Relaxed structures from a DFT study of an O vacancy in amorphous In-Ga-Zn oxide (In:Ga:Zn = 2:3:1)

They can include metastable forms and reference structures, such as a clean host or a free molecule. Learned potentials proposed many of the starting structures, and made any amorphous part.

A periodic cell (Ga36In24O101Zn12, charge +2), relaxed in r2SCAN:
173
Lattice="12.9499 0 0 0 12.9499 0 0 0 12.9499" pbc="T T T"
O 0.22 6.911 0.028
O 11.832 9.708 0.047
In 11.684 3.139 0.126
Ga 0.128 12.921 0.259
O 0.403 1.805 0.478
Zn 10.034 10.302 0.487
O 6.373 8.69 0.602
O 1.8 12.229 0.584
Zn 9.434 5.389 0.714
O 5.059 0.626 0.808
O 6.818 11.295 0.859
In 6.443 5.153 1.344
O 10.147 1.979 1.489
O 2.713 2.438 1.532
O 9.545 11.944 1.535
Ga 8.397 2.451 1.63
In 1.07 5.555 1.552
In 12.448 8.377 1.55
In 3.143 0.359 1.699
O 3.162 5.641 1.727
O 12.466 4.133 1.824
O 10.26 6.639 1.842
O 1.859 8.59 1.794
O 12.171 12.515 1.806
O 5.509 3.312 1.907
Ga 7.805 12.393 1.898
In 3.854 7.684 2.135
Ga 6.643 9.742 2.12
O 8.26 4.228 2.175
O 10.209 9.455 2.256
O 7.469 1.106 2.501
Ga 10.858 0.693 2.582
O 5.643 6.525 2.603
In 0.752 2.434 2.652
O 4.906 9.585 2.713
In 3.674 3.962 2.899
O 0.042 6.822 2.901
Zn 5.654 1.409 2.97
Ga 9.525 7.906 2.97
O 7.738 8.399 3.05
Zn 11.456 5.718 3.235
O 1.676 0.547 3.285
O 12.844 9.671 3.256
Ga 9.603 10.948 3.279
In 0.502 11.735 3.296
O 4.355 12.606 3.262
O 7.633 11.137 3.354
O 12.037 1.738 3.623
O 1.671 3.986 3.741
Ga 1.621 8.829 3.732
Ga 4.116 10.833 3.794
Ga 6.734 7.098 3.936
O 10.198 12.617 3.989
Ga 8.503 4.21 4.09
O 3.126 7.816 4.135
O 2.275 10.676 4.125
O 4.385 2.193 4.171
O 9.238 2.438 4.419
O 8.104 6.013 4.516
O 10.627 7.469 4.452
Zn 3.176 0.752 4.627
O 10.322 4.822 4.559
O 4.465 4.857 4.681
O 10.045 10.137 4.844
O 6.97 3.38 4.919
In 11.206 2.947 5.079
In 11.822 9.12 5.104
Zn 6.913 11.655 5.199
O 5.067 10.945 5.348
O 12.594 11.647 5.275
Ga 5.17 3.351 5.424
O 5.802 7.653 5.387
Ga 1.515 4.247 5.593
In 3.949 6.599 5.639
O 0.854 8.798 5.601
Ga 7.962 1.963 5.679
Ga 9.587 6.484 5.687
Ga 10.983 12.571 5.685
O 6.851 0.528 5.858
O 12.65 4.168 6.052
O 1.958 5.986 6.117
O 2.551 0.133 6.286
O 2.676 3.043 6.309
O 11.185 1.308 6.387
O 8.722 8.086 6.355
In 1.408 11.33 6.36
Ga 9.419 9.895 6.552
O 7.602 10.343 6.569
Ga 6.908 8.366 6.678
Ga 1.071 7.445 6.822
Ga 4.469 10.624 7.019
O 10.06 11.723 7.072
O 5.415 2.872 7.178
O 11.156 9.307 7.231
O 8.66 2.502 7.339
Ga 2.337 1.626 7.376
O 9.873 5.885 7.415
O 12.337 6.925 7.41
O 2.779 10.26 7.421
Zn 5.742 0.854 7.524
Ga 12.216 5.059 7.657
O 4.381 5.953 7.694
O 5.527 9.234 7.69
O 5.273 11.94 8.093
O 6.989 7.148 8.153
In 10.516 1.876 8.265
O 2.083 7.815 8.302
Zn 6.82 10.736 8.291
O 0.531 11.513 8.288
O 0.798 1.712 8.362
Ga 4.957 4.255 8.353
In 11.486 11.067 8.473
Ga 8.736 6.827 8.567
O 11.376 3.733 8.711
O 0.795 4.855 8.704
O 3.629 1.166 8.772
Ga 11.514 7.956 8.818
Ga 7.657 2.74 8.885
In 2.546 5.877 9.025
O 6.983 1.028 9.084
In 5.151 7.696 9.091
O 9.631 8.414 9.217
O 11.379 0.266 9.307
O 3.423 3.925 9.329
O 6.467 4.032 9.42
In 2.046 9.682 9.378
O 12.536 9.341 9.615
In 0.785 0.137 9.718
Zn 0.319 3.253 9.664
Zn 4.235 12.397 9.704
O 7.845 10.919 9.835
O 9.169 2.777 9.991
Ga 3.161 2.318 10.11
O 8.646 5.799 10.114
O 11.643 6.565 10.146
O 4.019 9.171 10.096
O 2.472 11.839 10.24
Ga 7.406 12.69 10.332
In 10.406 4.721 10.384
O 4.624 6.103 10.357
Ga 9.151 9.738 10.428
O 10.632 10.902 10.568
O 1.438 2.014 10.873
In 6.692 5.6 10.895
O 1.871 6.516 10.93
O 6.591 7.885 10.964
Ga 10.734 12.822 11.01
O 5.722 12.538 11.074
O 8.863 0.218 11.315
O 12.359 4.267 11.332
Ga 0.12 6.017 11.273
Ga 12.462 10.107 11.349
O 1.366 9.655 11.514
O 12.619 12.182 11.549
Ga 9.155 2.116 11.747
O 3.755 2.276 11.842
O 10.95 1.524 11.869
In 4.934 8.961 11.954
In 3.514 5.606 12.149
Zn 2.475 11.168 12.082
O 8.994 9.197 12.174
O 9.841 4.006 12.403
O 5.495 4.654 12.452
Ga 7.672 7.982 12.494
Zn 1.82 8.128 12.631
Ga 2.016 2.632 12.663
O 1.843 4.443 12.675
O 7.634 2.347 12.845
O 4.203 10.737 12.772
Ga 5.46 12.033 12.816
In 5.5 2.511 12.883
O 7.776 6.179 12.919
O 3.707 7.59 12.916

A periodic cell (Ga36In24O101Zn12, charge +2), relaxed in r2SCAN:
173
Lattice="12.9499 0 0 0 12.9499 0 0 0 12.9499" pbc="T T T"
In 5.493 2.616 0.026
O 0.205 6.955 0.033
O 11.808 9.747 0.044
In 11.652 3.181 0.149
Ga 0.164 0.03 0.3
O 4.822 0.682 0.418
O 0.393 1.876 0.491
Zn 10.016 10.364 0.477
O 6.373 8.737 0.565
Zn 9.484 5.451 0.728
O 1.813 12.275 0.726
O 6.781 11.362 0.837
In 6.498 5.299 1.323
O 10.081 2.027 1.511
O 2.733 2.506 1.509
In 12.408 8.41 1.546
O 9.519 12.01 1.523
In 1.08 5.621 1.581
Ga 8.316 2.494 1.694
O 3.171 5.683 1.724
In 3.247 0.459 1.787
O 12.428 4.21 1.84
O 10.32 6.731 1.833
O 1.875 8.619 1.777
O 12.174 12.579 1.829
O 5.551 3.515 1.898
Ga 7.769 12.464 1.869
In 3.861 7.715 2.115
Ga 6.628 9.801 2.076
O 8.291 4.302 2.177
O 10.215 9.526 2.249
O 7.327 1.146 2.491
Ga 10.841 0.752 2.579
In 0.737 2.508 2.614
O 5.643 6.592 2.63
O 4.925 9.565 2.727
In 3.735 4.005 2.862
O 0.064 6.889 2.926
Ga 9.539 7.973 2.967
O 7.753 8.473 3.015
O 4.59 12.502 3.062
Zn 11.476 5.767 3.226
O 12.857 9.731 3.229
O 1.725 0.66 3.33
Ga 9.591 11.014 3.265
O 7.628 11.188 3.326
In 0.571 11.793 3.257
O 12.041 1.796 3.61
Zn 5.814 0.934 3.747
O 1.687 4.039 3.705
Ga 1.614 8.862 3.704
Ga 4.132 10.859 3.762
Ga 6.747 7.201 3.926
O 10.187 12.678 3.989
Ga 8.525 4.304 4.074
O 3.117 7.851 4.123
O 2.295 10.724 4.09
O 4.422 2.213 4.183
O 9.237 2.494 4.386
O 10.325 4.886 4.546
O 8.133 6.119 4.49
O 10.645 7.548 4.45
O 4.412 4.882 4.697
Zn 2.799 1.334 4.825
O 10.029 10.193 4.836
O 7.037 3.511 5.002
In 11.201 3.001 5.059
In 11.837 9.218 5.086
Zn 6.935 11.605 5.189
O 12.624 11.708 5.248
O 5.07 10.967 5.327
Ga 5.236 3.422 5.37
O 5.82 7.715 5.393
Ga 1.451 4.323 5.544
O 6.766 0.613 5.557
In 3.95 6.66 5.611
O 0.857 8.831 5.576
Ga 7.984 2.013 5.659
Ga 9.618 6.551 5.672
Ga 11.01 12.63 5.664
O 12.601 4.263 6.029
O 2.416 2.876 6.142
O 1.959 6.007 6.132
O 2.584 0.193 6.367
O 11.214 1.369 6.375
O 8.754 8.128 6.417
In 1.423 11.415 6.37
Ga 9.444 9.959 6.561
O 7.618 10.385 6.571
Ga 6.924 8.402 6.695
Ga 1.063 7.488 6.804
Ga 4.451 10.647 6.988
O 5.321 2.897 7.127
O 10.078 11.803 7.055
O 11.179 9.395 7.229
O 8.642 2.433 7.345
O 9.911 5.902 7.386
O 12.334 6.992 7.421
O 2.765 10.298 7.426
Ga 2.297 1.653 7.498
Zn 5.539 0.961 7.619
O 4.396 6.02 7.637
Ga 12.145 5.121 7.653
O 5.53 9.279 7.693
O 5.248 11.991 8.038
O 7.002 7.183 8.159
In 10.53 1.893 8.264
Ga 4.952 4.331 8.315
O 2.083 7.846 8.284
Zn 6.784 10.779 8.287
O 0.543 11.6 8.302
O 0.766 1.755 8.472
Ga 8.768 6.87 8.531
In 11.504 11.141 8.467
O 11.333 3.766 8.703
O 0.742 4.891 8.681
O 3.649 1.191 8.847
Ga 7.651 2.738 8.894
Ga 11.558 7.992 8.856
In 2.51 5.898 8.991
O 6.919 1.051 9.076
O 3.313 3.89 9.051
In 5.125 7.698 9.062
O 9.683 8.43 9.224
O 11.372 0.305 9.334
O 6.459 4.054 9.359
In 2.034 9.699 9.396
O 12.582 9.386 9.618
Zn 0.298 3.304 9.686
O 7.963 10.978 9.709
Zn 4.218 12.336 9.705
In 0.804 0.159 9.807
O 9.143 2.791 10.009
Ga 3.21 2.433 10.135
O 8.65 5.822 10.066
O 4.007 9.169 10.071
O 11.66 6.586 10.171
O 4.585 6.027 10.256
O 2.468 11.841 10.303
Ga 7.423 12.694 10.291
In 10.399 4.749 10.392
Ga 9.198 9.785 10.395
O 10.681 10.942 10.574
In 6.705 5.632 10.845
O 1.538 2.014 10.94
O 1.877 6.504 10.915
O 6.555 7.872 10.949
O 5.754 12.33 10.968
Ga 10.727 12.863 11.034
O 8.846 0.243 11.308
O 12.358 4.258 11.32
Ga 0.135 6.016 11.304
Ga 12.473 10.143 11.363
O 1.367 9.685 11.552
O 12.643 12.242 11.591
Ga 9.126 2.144 11.779
O 3.794 2.868 11.804
O 10.92 1.554 11.906
In 4.908 8.966 11.936
In 3.529 5.567 12.131
O 8.969 9.287 12.139
Zn 2.438 11.201 12.188
O 9.838 4.061 12.401
O 5.585 4.798 12.438
Ga 7.675 8.041 12.455
Zn 1.824 8.139 12.646
Ga 2.018 2.741 12.678
O 1.745 4.542 12.719
Ga 5.417 12.03 12.749
O 4.178 10.711 12.783
O 7.622 2.377 12.876
O 7.869 6.276 12.925
O 3.707 7.572 12.883

A periodic cell (Ga36In24O101Zn12, charge +2), relaxed in HSE06:
173
Lattice="12.9499 0 0 0 12.9499 0 0 0 12.9499" pbc="T T T"
In 5.494 2.586 0.06
In 11.654 3.158 0.129
O 11.872 9.774 0.059
Ga 0.191 0.024 0.293
O 4.837 0.659 0.461
O 0.401 1.87 0.47
Zn 10.055 10.332 0.505
O 6.383 8.733 0.561
Zn 9.394 5.393 0.706
O 1.856 12.306 0.668
O 6.776 11.352 0.874
In 6.442 5.293 1.335
O 10.072 2.023 1.508
O 2.713 2.502 1.52
In 1.052 5.63 1.488
In 12.724 8.538 1.5
O 9.526 12.032 1.542
Ga 8.309 2.471 1.702
In 3.237 0.463 1.796
O 12.47 4.189 1.773
O 3.088 5.708 1.841
O 12.208 12.588 1.827
O 5.478 3.53 1.9
O 10.148 6.645 1.857
O 1.911 8.726 1.913
Ga 7.773 12.452 1.895
In 3.793 7.709 2.146
Ga 6.603 9.783 2.082
O 8.22 4.271 2.176
O 10.17 9.55 2.274
O 7.312 1.135 2.499
Ga 10.835 0.729 2.551
In 0.721 2.509 2.597
O 5.624 6.625 2.612
O 4.891 9.585 2.715
O 0.002 6.894 2.79
In 3.687 4.013 2.897
Ga 9.517 7.978 2.926
O 7.726 8.487 3.032
O 4.561 12.528 3.094
Zn 11.414 5.821 3.17
O 1.716 0.672 3.333
O 12.867 9.802 3.269
Ga 9.582 11.02 3.287
In 0.544 11.846 3.329
O 7.635 11.205 3.358
O 12.02 1.81 3.577
Zn 5.798 0.959 3.758
O 1.676 3.955 3.765
Ga 1.674 8.967 3.808
Ga 4.141 10.878 3.781
Ga 6.727 7.203 3.927
O 10.214 12.677 3.991
Ga 8.508 4.31 4.063
O 4.418 2.236 4.217
O 3.145 7.899 4.199
O 2.307 10.79 4.176
O 9.216 2.505 4.387
O 10.609 7.551 4.429
O 10.312 4.885 4.518
O 8.099 6.108 4.501
O 4.411 4.9 4.709
Zn 2.771 1.386 4.836
O 10.059 10.229 4.864
In 11.185 3.005 5.025
O 7.028 3.518 5.01
In 11.811 9.184 5.052
Zn 6.95 11.609 5.211
O 5.094 10.957 5.335
O 12.654 11.78 5.303
Ga 5.232 3.448 5.394
O 5.823 7.702 5.412
O 6.759 0.634 5.602
Ga 1.426 4.306 5.577
In 3.949 6.659 5.63
O 0.812 8.804 5.565
Ga 7.981 2.042 5.671
Ga 9.587 6.552 5.655
Ga 11.004 12.636 5.677
O 12.573 4.248 6.033
O 2.423 2.901 6.199
O 1.952 5.991 6.171
O 2.603 0.226 6.377
O 11.179 1.389 6.359
O 8.748 8.136 6.405
In 1.441 11.481 6.406
Ga 9.455 9.953 6.57
O 7.634 10.388 6.596
Ga 6.926 8.4 6.701
Ga 1.027 7.48 6.795
Ga 4.475 10.643 6.992
O 5.325 2.926 7.148
O 10.101 11.798 7.077
O 11.181 9.386 7.23
O 8.639 2.435 7.357
O 9.888 5.903 7.369
O 12.31 6.973 7.418
O 2.779 10.312 7.399
Zn 5.635 0.942 7.536
Ga 2.329 1.661 7.526
Ga 12.114 5.108 7.648
O 4.379 6.025 7.659
O 5.536 9.275 7.717
O 5.263 11.99 8.036
O 7.006 7.182 8.159
In 10.524 1.884 8.251
O 2.03 7.865 8.272
Zn 6.795 10.773 8.304
O 0.566 11.561 8.346
Ga 4.964 4.34 8.361
O 0.786 1.718 8.485
Ga 8.764 6.857 8.535
In 11.52 11.125 8.469
O 11.317 3.752 8.704
O 0.718 4.875 8.67
Ga 11.534 7.991 8.84
O 3.664 1.224 8.862
Ga 7.654 2.729 8.908
In 2.479 5.893 8.88
O 6.945 1.031 9.058
O 3.324 3.925 9.108
In 5.152 7.685 9.082
O 9.667 8.425 9.226
O 11.368 0.304 9.317
In 2.057 9.739 9.346
O 6.477 4.046 9.381
O 12.535 9.374 9.624
Zn 0.297 3.28 9.672
O 7.953 10.966 9.746
Zn 4.26 12.406 9.705
In 0.836 0.147 9.824
O 9.142 2.777 10.017
O 8.658 5.809 10.067
O 11.643 6.558 10.136
O 3.957 9.065 10.105
Ga 3.213 2.441 10.151
O 4.663 6.002 10.256
O 2.512 11.854 10.281
Ga 7.434 12.696 10.297
In 10.39 4.722 10.384
Ga 9.205 9.783 10.407
O 10.682 10.95 10.585
O 1.882 6.455 10.824
O 1.542 2.025 10.94
In 6.735 5.617 10.875
O 6.56 7.884 10.952
O 5.773 12.379 10.994
Ga 10.732 12.87 11.014
Ga 0.12 5.991 11.235
O 8.857 0.244 11.303
O 12.36 4.249 11.314
Ga 12.472 10.158 11.347
O 1.375 9.703 11.481
O 12.663 12.246 11.576
Ga 9.125 2.133 11.787
O 3.813 2.805 11.823
O 10.919 1.54 11.911
In 3.583 5.512 12.049
In 4.909 8.917 11.957
O 8.997 9.261 12.147
Zn 1.891 7.993 12.207
Zn 2.471 11.191 12.162
O 9.843 4.034 12.383
O 5.585 4.757 12.441
Ga 7.682 8.039 12.454
Ga 2.031 2.733 12.683
O 1.83 4.546 12.683
O 4.213 10.688 12.731
Ga 5.432 12.02 12.761
O 7.616 2.359 12.885
O 7.802 6.253 12.893
O 0.287 6.986 12.884
O 3.679 7.51 12.872

A periodic cell (Ga36In24O101Zn12, charge +2), relaxed in r2SCAN:
173
Lattice="12.9499 0 0 0 12.9499 0 0 0 12.9499" pbc="T T T"
In 5.487 2.589 0.027
O 0.197 6.932 0.035
O 11.798 9.721 0.042
In 11.647 3.158 0.148
Ga 0.158 0.006 0.299
O 4.824 0.656 0.43
O 0.388 1.852 0.49
Zn 10.007 10.342 0.476
O 6.364 8.712 0.566
Zn 9.479 5.431 0.729
O 1.808 12.252 0.724
O 6.778 11.336 0.834
In 6.49 5.274 1.323
O 10.077 2.003 1.51
O 2.727 2.481 1.51
In 12.386 8.381 1.548
O 9.513 11.987 1.523
In 1.074 5.597 1.581
Ga 8.312 2.471 1.694
O 3.165 5.661 1.723
In 3.241 0.434 1.788
O 12.424 4.186 1.84
O 10.318 6.712 1.833
O 1.869 8.596 1.776
O 12.168 12.555 1.828
O 5.544 3.491 1.899
Ga 7.762 12.441 1.868
In 3.855 7.693 2.116
Ga 6.62 9.778 2.075
O 8.286 4.279 2.176
O 10.207 9.502 2.248
O 7.321 1.123 2.491
Ga 10.836 0.728 2.578
In 0.731 2.484 2.613
O 5.636 6.568 2.629
O 4.917 9.542 2.728
In 3.728 3.982 2.861
O 0.059 6.866 2.929
Ga 9.529 7.95 2.969
O 7.745 8.451 3.015
O 4.581 12.478 3.067
Zn 11.471 5.746 3.233
O 12.848 9.704 3.226
O 1.719 0.634 3.329
Ga 9.582 10.992 3.264
O 7.62 11.166 3.325
In 0.564 11.767 3.256
O 12.036 1.771 3.61
Zn 5.808 0.912 3.743
O 1.682 4.015 3.703
Ga 1.603 8.834 3.702
Ga 4.123 10.834 3.763
Ga 6.738 7.179 3.926
O 10.179 12.655 3.988
Ga 8.519 4.282 4.073
O 3.107 7.826 4.124
O 2.286 10.697 4.089
O 4.417 2.19 4.182
O 9.231 2.47 4.385
O 10.318 4.862 4.547
O 8.126 6.097 4.487
O 10.637 7.523 4.451
O 4.406 4.86 4.696
Zn 2.795 1.308 4.824
O 10.022 10.169 4.833
O 7.032 3.49 5.001
In 11.195 2.978 5.057
In 11.829 9.194 5.085
Zn 6.925 11.584 5.187
O 12.617 11.683 5.246
O 5.062 10.942 5.328
Ga 5.231 3.399 5.368
O 5.81 7.692 5.393
Ga 1.447 4.297 5.543
O 6.757 0.593 5.56
In 3.942 6.636 5.613
O 0.847 8.806 5.576
Ga 7.979 1.992 5.659
Ga 9.604 6.532 5.675
Ga 11.005 12.608 5.662
O 12.596 4.238 6.027
O 2.411 2.851 6.141
O 1.952 5.981 6.132
O 2.572 0.166 6.363
O 11.208 1.346 6.374
O 8.74 8.113 6.404
In 1.414 11.387 6.368
Ga 9.435 9.938 6.558
O 7.611 10.37 6.571
Ga 6.914 8.382 6.693
Ga 1.054 7.463 6.804
Ga 4.444 10.625 6.99
O 5.316 2.873 7.125
O 10.074 11.778 7.053
O 11.169 9.368 7.229
O 8.639 2.412 7.344
O 9.892 5.885 7.388
O 12.324 6.963 7.421
O 2.758 10.273 7.427
Ga 2.286 1.625 7.495
Zn 5.542 0.935 7.608
O 4.39 5.996 7.638
Ga 12.149 5.092 7.654
O 5.523 9.258 7.694
O 5.241 11.97 8.037
O 6.994 7.162 8.158
In 10.527 1.871 8.263
Ga 4.947 4.305 8.311
O 2.074 7.821 8.284
Zn 6.777 10.759 8.287
O 0.535 11.572 8.302
O 0.755 1.73 8.469
Ga 8.755 6.846 8.539
In 11.495 11.115 8.467
O 11.326 3.746 8.703
O 0.743 4.861 8.681
O 3.639 1.169 8.842
Ga 7.646 2.717 8.893
Ga 11.546 7.968 8.853
In 2.506 5.875 8.993
O 6.916 1.028 9.071
O 3.312 3.87 9.057
In 5.119 7.677 9.062
O 9.671 8.407 9.225
O 11.364 0.281 9.333
O 6.452 4.031 9.357
In 2.026 9.674 9.396
O 12.571 9.36 9.618
Zn 0.295 3.279 9.692
O 7.95 10.955 9.714
Zn 4.21 12.318 9.703
In 0.795 0.135 9.804
O 9.137 2.77 10.008
Ga 3.204 2.407 10.133
O 8.641 5.799 10.074
O 3.999 9.147 10.07
O 11.652 6.563 10.17
O 4.578 6.01 10.261
O 2.461 11.82 10.302
Ga 7.415 12.674 10.291
In 10.392 4.727 10.393
Ga 9.188 9.762 10.396
O 10.671 10.92 10.573
In 6.694 5.608 10.847
O 1.527 1.993 10.937
O 1.868 6.483 10.914
O 6.549 7.851 10.948
O 5.745 12.318 10.968
Ga 10.719 12.84 11.033
O 8.839 0.222 11.308
O 12.352 4.239 11.321
Ga 0.128 5.997 11.305
Ga 12.465 10.119 11.363
O 1.358 9.663 11.552
O 12.634 12.218 11.591
Ga 9.12 2.123 11.779
O 3.789 2.824 11.805
O 10.915 1.532 11.905
In 4.9 8.944 11.934
In 3.52 5.551 12.134
O 8.962 9.262 12.141
Zn 2.432 11.18 12.184
O 9.833 4.04 12.402
O 5.574 4.773 12.439
Ga 7.667 8.018 12.455
Ga 2.014 2.716 12.677
O 1.743 4.517 12.717
Zn 1.814 8.125 12.658
Ga 5.412 12.006 12.748
O 4.172 10.69 12.781
O 7.616 2.355 12.876
O 7.861 6.252 12.928
O 3.697 7.554 12.885

A periodic cell (Ga36In24O101Zn12, charge +2), relaxed in HSE06:
173
Lattice="12.9499 0 0 0 12.9499 0 0 0 12.9499" pbc="T T T"
In 5.487 2.562 0.061
In 11.648 3.134 0.128
O 11.866 9.751 0.06
Ga 0.184 12.948 0.293
O 4.831 0.635 0.463
O 0.395 1.845 0.469
Zn 10.048 10.307 0.505
O 6.372 8.71 0.559
Zn 9.387 5.37 0.702
O 1.849 12.282 0.668
O 6.769 11.327 0.873
In 6.436 5.27 1.335
O 10.065 1.998 1.506
O 2.708 2.477 1.521
In 1.041 5.607 1.486
In 12.72 8.516 1.5
O 9.52 12.008 1.541
Ga 8.303 2.448 1.701
In 3.23 0.438 1.796
O 12.463 4.164 1.773
O 3.078 5.686 1.84
O 12.201 12.565 1.828
O 5.471 3.509 1.901
O 10.139 6.62 1.858
O 1.904 8.707 1.917
Ga 7.766 12.427 1.895
In 3.784 7.688 2.145
Ga 6.595 9.759 2.08
O 8.214 4.247 2.176
O 10.162 9.526 2.274
O 7.306 1.111 2.496
Ga 10.83 0.708 2.553
In 0.716 2.485 2.596
O 5.615 6.601 2.611
O 4.884 9.562 2.715
O 12.944 6.871 2.79
In 3.68 3.99 2.895
Ga 9.508 7.954 2.925
O 7.717 8.463 3.03
O 4.555 12.503 3.094
Zn 11.405 5.799 3.173
O 1.71 0.648 3.333
O 12.859 9.779 3.271
Ga 9.576 10.998 3.286
In 0.536 11.823 3.331
O 7.629 11.181 3.358
O 12.015 1.789 3.577
Zn 5.792 0.934 3.755
O 1.672 3.929 3.765
Ga 1.667 8.944 3.811
Ga 4.134 10.855 3.782
Ga 6.719 7.18 3.926
O 10.207 12.655 3.991
Ga 8.504 4.288 4.062
O 4.411 2.211 4.214
O 3.137 7.875 4.2
O 2.3 10.768 4.179
O 9.211 2.481 4.386
O 10.601 7.527 4.429
O 10.305 4.862 4.521
O 8.091 6.085 4.497
O 4.407 4.876 4.707
Zn 2.766 1.36 4.836
O 10.057 10.213 4.864
In 11.179 2.982 5.027
O 7.024 3.496 5.009
In 11.803 9.157 5.052
Zn 6.943 11.587 5.209
O 5.088 10.935 5.335
O 12.649 11.76 5.304
Ga 5.228 3.422 5.388
O 5.814 7.679 5.411
O 6.753 0.612 5.598
Ga 1.424 4.281 5.576
In 3.942 6.634 5.631
O 0.804 8.78 5.568
Ga 7.976 2.018 5.67
Ga 9.574 6.534 5.658
Ga 10.998 12.612 5.678
O 12.571 4.221 6.033
O 2.421 2.877 6.2
O 1.945 5.967 6.169
O 2.596 0.202 6.377
O 11.171 1.366 6.359
O 8.733 8.122 6.388
In 1.435 11.457 6.405
Ga 9.447 9.932 6.568
O 7.627 10.373 6.598
Ga 6.917 8.381 6.699
Ga 1.021 7.455 6.798
Ga 4.468 10.621 6.992
O 5.321 2.896 7.142
O 10.097 11.773 7.079
O 11.171 9.357 7.229
O 8.634 2.412 7.356
O 9.867 5.889 7.371
O 12.304 6.944 7.418
O 2.772 10.286 7.398
Zn 5.63 0.917 7.534
Ga 2.323 1.636 7.527
Ga 12.124 5.08 7.652
O 4.375 5.998 7.657
O 5.53 9.255 7.717
O 5.255 11.969 8.035
O 6.997 7.163 8.158
In 10.52 1.862 8.251
Ga 4.957 4.309 8.349
O 2.024 7.839 8.274
Zn 6.789 10.754 8.305
O 0.56 11.533 8.347
O 0.779 1.693 8.483
Ga 8.75 6.833 8.543
In 11.514 11.097 8.47
O 11.312 3.731 8.702
O 0.721 4.85 8.678
Ga 11.52 7.966 8.835
O 3.658 1.2 8.862
Ga 7.649 2.707 8.907
In 2.483 5.87 8.888
O 6.94 1.01 9.057
O 3.323 3.899 9.107
In 5.145 7.666 9.083
O 9.655 8.404 9.225
O 11.361 0.279 9.317
In 2.048 9.718 9.344
O 6.469 4.024 9.375
O 12.522 9.348 9.623
Zn 0.296 3.254 9.678
Zn 4.253 12.384 9.705
In 0.828 0.123 9.823
O 7.941 10.945 9.751
O 9.137 2.757 10.016
O 8.646 5.785 10.073
O 11.631 6.535 10.134
O 3.948 9.045 10.106
Ga 3.211 2.416 10.152
O 4.647 5.987 10.26
O 2.505 11.831 10.28
Ga 7.427 12.676 10.3
In 10.382 4.699 10.382
Ga 9.196 9.761 10.408
O 10.673 10.927 10.586
O 1.871 6.432 10.827
O 1.538 2.002 10.939
In 6.719 5.593 10.873
O 6.551 7.86 10.951
O 5.764 12.362 10.996
Ga 10.724 12.847 11.014
Ga 0.109 5.969 11.232
O 8.851 0.224 11.304
O 12.351 4.227 11.314
Ga 12.463 10.132 11.346
O 1.366 9.68 11.479
O 12.655 12.223 11.576
Ga 9.12 2.112 11.787
O 3.807 2.779 11.825
O 10.913 1.518 11.909
In 4.899 8.895 11.957
In 3.574 5.491 12.056
O 8.989 9.237 12.147
Zn 1.881 7.969 12.2
Zn 2.463 11.167 12.161
O 9.836 4.01 12.383
O 5.577 4.734 12.441
Ga 7.673 8.015 12.452
Ga 2.025 2.708 12.683
O 1.821 4.521 12.684
O 4.205 10.666 12.731
Ga 5.424 11.996 12.762
O 7.609 2.337 12.884
O 7.794 6.231 12.895
O 0.277 6.964 12.883
O 3.668 7.489 12.873
